Relaxed structures: Hg0.5Zn0.25Cd0.25S0.1875Te0.8125/MgTe on MgTe(110)

Each layer is strained to the substrate's lattice, and an alloy is one quasirandom cell.

Bulk Hg0.5Zn0.25Cd0.25S0.1875Te0.8125, strained in its (110) plane (4 Cd, 8 Hg, 3 S, 13 Te and 4 Zn atoms), relaxed in r2SCAN+rVV10:
32
Lattice="9.1245 0 0 0 12.904 0 0 0 8.7093" pbc="T T T"
Te 2.324 11.328 1.104
Te 2.285 4.793 1.194
Hg 4.663 6.399 1.196
Cd 4.79 12.74 1.196
Hg 8.989 12.759 1.227
S 6.816 4.762 1.252
Hg 8.976 6.263 1.25
S 6.83 11.173 1.265
Zn 6.824 3.333 3.127
Zn 6.67 9.685 3.115
Te 4.597 1.822 3.214
S 4.766 8.22 3.199
Te 8.985 8.237 3.238
Hg 2.45 9.52 3.241
Te 9.061 1.767 3.325
Zn 2.263 3.16 3.261
Cd 4.651 6.613 5.218
Te 2.357 4.836 5.322
Te 6.812 4.795 5.343
Te 6.907 11.316 5.278
Cd 4.579 0.028 5.386
Zn 9.053 0.025 5.354
Hg 0 6.398 5.362
Te 2.169 11.416 5.388
Te 9.032 1.497 7.58
Hg 2.258 3.101 7.602
Te 4.61 8.098 7.638
Hg 2.207 9.616 7.587
Te 4.649 1.594 7.702
Te 9.05 7.995 7.691
Hg 6.889 9.826 7.695
Cd 6.853 3.351 7.798

A superlattice of the two layers (8 Cd, 16 Hg, 32 Mg, 6 S, 58 Te and 8 Zn atoms), relaxed in r2SCAN:
128
Lattice="9.1245 0 0 0 12.904 0 0 0 35.6677" pbc="T T T"
Te 2.32 11.279 0.926
Cd 4.755 12.772 1.008
Te 2.295 4.774 1.109
Hg 8.988 6.287 1.065
Hg 4.664 6.394 1.145
Hg 9.01 12.765 1.122
S 6.818 4.739 1.154
S 6.808 11.155 1.161
Zn 6.824 3.312 3.044
Zn 6.673 9.661 3.039
Te 4.596 1.781 3.106
S 4.754 8.204 3.136
Te 8.98 8.194 3.127
Hg 2.438 9.535 3.129
Zn 2.262 3.146 3.185
Te 9.061 1.725 3.26
Cd 4.634 6.59 5.156
Te 6.9 11.277 5.205
Cd 4.58 0.008 5.306
Te 2.347 4.803 5.258
Te 6.804 4.773 5.257
Hg 9.121 6.383 5.284
Te 2.172 11.378 5.307
Zn 9.049 12.884 5.288
Te 9.027 1.463 7.511
Hg 2.201 9.609 7.537
Te 4.637 1.566 7.633
Hg 2.244 3.083 7.552
Te 9.05 7.97 7.625
Te 4.598 8.073 7.574
Hg 6.88 9.792 7.635
Cd 6.85 3.322 7.711
Hg 4.659 6.38 9.85
Te 2.312 11.304 9.778
S 6.818 4.744 9.871
Te 2.278 4.772 9.855
Hg 8.978 6.27 9.932
S 6.82 11.165 9.895
Cd 4.772 12.737 9.863
Hg 8.984 12.751 9.893
Zn 6.818 3.332 11.755
S 4.762 8.22 11.842
Zn 6.673 9.691 11.756
Te 4.597 1.801 11.909
Zn 2.261 3.145 11.931
Te 8.973 8.218 11.941
Hg 2.442 9.521 11.948
Te 9.055 1.754 11.991
Cd 4.626 6.644 13.88
Te 6.905 11.324 13.914
Zn 9.068 0.022 14.036
Te 6.797 4.814 13.956
Te 2.349 4.854 13.971
Cd 4.58 0.04 14.129
Hg 9.118 6.413 14.124
Te 2.176 11.415 14.092
Te 9.107 1.508 16.255
Hg 2.256 3.235 16.3
Cd 6.855 3.232 16.303
Te 4.543 8.103 16.299
Hg 6.852 9.759 16.278
Te 9.11 8.051 16.431
Hg 2.232 9.761 16.387
Te 4.568 1.595 16.463
Mg 9.12 0.026 18.629
Te 2.276 4.871 18.646
Te 6.84 4.864 18.624
Mg 4.56 6.472 18.577
Mg 4.568 -0.001 18.723
Mg 9.118 6.453 18.697
Te 2.274 11.346 18.74
Te 6.851 11.325 18.663
Te 9.12 1.649 20.899
Mg 2.283 3.246 20.914
Mg 6.841 3.255 20.908
Te 4.566 8.062 20.884
Mg 6.84 9.678 20.915
Te 4.566 1.649 20.96
Te 9.123 8.079 20.952
Mg 2.286 9.667 20.952
Mg -0.001 0.016 23.17
Mg 4.571 0.008 23.209
Te 2.287 4.856 23.195
Te 6.846 4.852 23.199
Mg 0.001 6.455 23.212
Mg 4.569 6.465 23.177
Te 2.284 11.311 23.203
Te 6.848 11.3 23.193
Te 0.002 1.623 25.455
Te 4.572 1.629 25.472
Mg 2.287 3.23 25.464
Mg 6.85 3.238 25.478
Te 0.002 8.081 25.471
Te 4.572 8.076 25.46
Mg 2.288 9.681 25.464
Mg 6.849 9.693 25.479
Mg 0.002 0.005 27.729
Mg 4.575 -0.001 27.728
Te 2.29 4.85 27.735
Mg 0.003 6.448 27.726
Mg 4.574 6.458 27.736
Te 2.288 11.306 27.724
Te 6.849 4.839 27.767
Te 6.851 11.289 27.774
Te 0.01 1.62 30.004
Te 4.566 1.622 29.988
Mg 2.289 3.237 30.012
Te 0.011 8.071 29.987
Te 4.567 8.065 30.021
Mg 2.289 9.683 29.985
Mg 6.85 3.219 30.052
Mg 6.852 9.671 30.061
Mg 9.111 6.432 32.232
Mg 4.593 12.887 32.233
Te 2.289 4.839 32.299
Te 6.854 4.814 32.346
Mg 4.593 6.43 32.283
Te 2.285 11.299 32.251
Mg 9.108 12.902 32.271
Te 6.853 11.266 32.359
Mg 2.27 9.553 34.436
Te 4.655 1.639 34.462
Te 9.051 1.637 34.53
Mg 2.297 3.124 34.516
Te 4.645 8.084 34.541
Te 9.05 8.061 34.475
Mg 6.843 3.373 34.761
Mg 6.866 9.803 34.766
